Relaxed structures: BaIr on amorphous Al2O3

The learned potential PET-MAD made the oxide and the electrode by melting and quenching. DFT then relaxed the atoms toward forces of 0.1 eV/Å.

A periodic stack of oxide and electrode (Al58Ba16Ir15O87), relaxed in r2SCAN:
176
Lattice="10.5 0 0 0 10.5 0 0 0 27.4249" pbc="T T T"
Al 1.465 8.541 0.001
O 6.924 2.251 0.111
O 5.58 7.932 0.275
Al 4.024 1.682 0.396
O 7.892 9.821 0.358
Al 9.141 5.578 0.514
Al 2.022 5.998 0.512
O 5.218 0.381 0.628
Al 4.473 9.299 0.564
O 0.378 5.309 0.782
Al 7.032 0.751 1.036
O 8.497 3.991 1.071
O 8.209 6.874 1.078
Al 6.277 3.693 1.276
Al 1.069 1.502 1.411
O 4.609 3.054 1.44
O 1.984 7.584 1.446
Al 9.46 9.996 1.381
Al 6.57 7.008 1.538
O 8.803 1.129 1.718
O 2.778 1.599 1.72
O 5.763 5.42 1.948
O 0.688 10.391 2.034
O 2.538 5.005 2.073
O 3.831 9.318 2.234
Al 0.815 4.596 2.343
O 0.315 2.828 2.417
Al 8.781 2.752 2.403
O 6.97 2.736 2.693
O 6.589 0.047 2.796
Al 4.188 5.308 2.787
Al 2.828 8.024 2.916
O 6.443 8.024 2.967
Al 3.668 2.529 3.06
O 9.24 9.216 3.053
Al 4.939 10.073 3.355
O 4.021 6.896 3.531
O 10.42 5.269 3.591
Al 0.333 9.761 3.633
Al 7.613 9.304 3.777
O 4.705 1.276 3.877
Al 6.575 1.603 4.023
O 4.223 4.069 4.042
O 1.569 8.541 4.084
O 2.227 2.61 4.219
O 9.101 2.757 4.207
Al 0.401 2.47 4.365
Al 5.629 7.536 4.515
O 0.161 0.641 4.774
O 4.818 9.127 4.816
O 7.752 0.396 4.88
O 7.46 8.189 5.162
O 6.517 2.862 5.329
Al 10.321 5.326 5.315
Al 2.413 4.112 5.378
O 5.831 5.965 5.382
O 1.896 5.867 5.554
Al 1.37 7.554 5.647
Al 8.231 3.201 5.709
O 0.628 3.697 5.698
Al 5.258 4.151 5.79
O 10.15 7.093 5.775
Al 9.197 0.514 5.916
O 8.612 4.903 5.933
Ba 3.083 0.406 6.173
Al 8.724 7.992 6.357
O 3.677 3.773 6.546
Al 7.144 5.761 6.604
O 9.009 2.031 6.844
O 1.728 8.792 6.787
O 9.409 9.542 6.885
O 6.274 4.451 7.342
O 7.825 7.066 7.532
O 0.838 0.777 7.747
Al 0.587 9.468 8.028
Al 10.268 2.138 8.272
Ba 3.065 5.357 8.743
Ba 6.386 2.781 9.454
Ba 8.61 5.762 9.671
Ba 7.696 9.276 9.713
Ir 0.332 3.837 10.047
Ba 2.241 1.216 10.236
Ir 0.631 8.293 10.199
Ir 9.524 1.877 10.674
Ir 1.019 5.976 11.19
Ba 3.754 8.442 11.314
Ir 5.588 5.525 11.526
Ir 10.049 10.123 11.463
Ir 5.194 1.078 11.806
Ir 7.669 0.837 11.975
Ir 3.153 5.464 12.142
Ir 9.601 7.551 12.113
Ir 4.399 3.3 12.284
Ir 7.105 7.245 12.305
Ir 6.199 9.453 12.882
Ba 1.129 3.171 13.117
Ba 7.58 3.735 13.133
Ir 8.613 6.658 14.361
Ba 1.258 7.195 14.463
Ba 8.899 9.884 14.555
Ba 5.374 6.499 14.708
Ba 4.641 0.952 14.774
Ir 9.66 7.332 16.558
Ba 9.143 4.514 16.953
Ba 7.511 7.734 18.68
Al 0.174 6.975 18.874
Ba 0.611 0.463 19.089
O 9.197 5.824 19.34
O 1.092 5.628 19.991
O 0.43 8.412 19.955
O 10.435 2.948 20.093
Al 10.078 4.663 20.289
O 3.612 4.29 20.691
O 9.003 0.715 20.781
O 2.387 1.288 20.963
O 6.385 6.059 21.183
O 7.953 8.42 21.204
Al 9.354 2.323 21.36
Al 2.182 5.569 21.393
Al 2.751 2.907 21.456
O 8.724 4.077 21.484
Al 4.885 5.137 21.55
Al 0.996 8.451 21.581
Al 3.601 0.162 21.677
O 2.687 9.027 21.749
Al 8.674 9.868 21.838
O 3.726 6.389 22.049
Al 7.429 4.953 22.225
Al 6.881 7.517 22.199
O 1.674 4.095 22.331
O 1.133 6.839 22.312
O 5.931 4.066 22.642
O 10.34 9.449 22.559
Al 3.781 8.034 22.787
O 5.538 8.414 22.864
O 3.607 2.679 22.99
O 9.407 2.079 23.138
O 7.571 10.302 23.166
O 7.714 6.33 23.338
O 3.981 0.005 23.51
Al 5.786 10.215 23.672
Al 5.181 2.834 23.765
Al 0.728 6.279 23.922
Al 2.586 3.799 24.044
O 9.956 5.063 24.061
O 6.306 1.557 24.204
Al 8.156 1.202 24.271
Al 10.013 3.306 24.347
Al 0.032 9.442 24.327
O 3.069 8.132 24.415
O 2.234 5.512 24.468
O 10.188 7.619 24.603
O 1.212 2.837 24.771
Al 8.732 6.408 24.863
O 4.301 3.816 24.983
O 1.477 10.295 24.976
Al 3.377 9.853 25.143
O 9.167 10.293 25.145
O 8.644 2.688 25.353
O 4.98 6.555 25.362
O 5.342 9.477 25.354
Al 3.083 6.7 25.512
O 7.735 7.804 25.672
Al 1.578 1.412 25.816
Al 5.965 7.917 25.914
O 3.303 1.329 26.226
Al 4.876 4.958 26.182
O 8.706 5.248 26.249
Al 8.71 9.113 26.421
O 1.6 7.076 26.476
Al 7.872 3.555 26.704
O 3.047 9.271 26.941
O 6.314 4.494 26.976
O 3.42 5.507 26.984
O 0.619 1.576 27.211
O 10.248 9.02 27.41
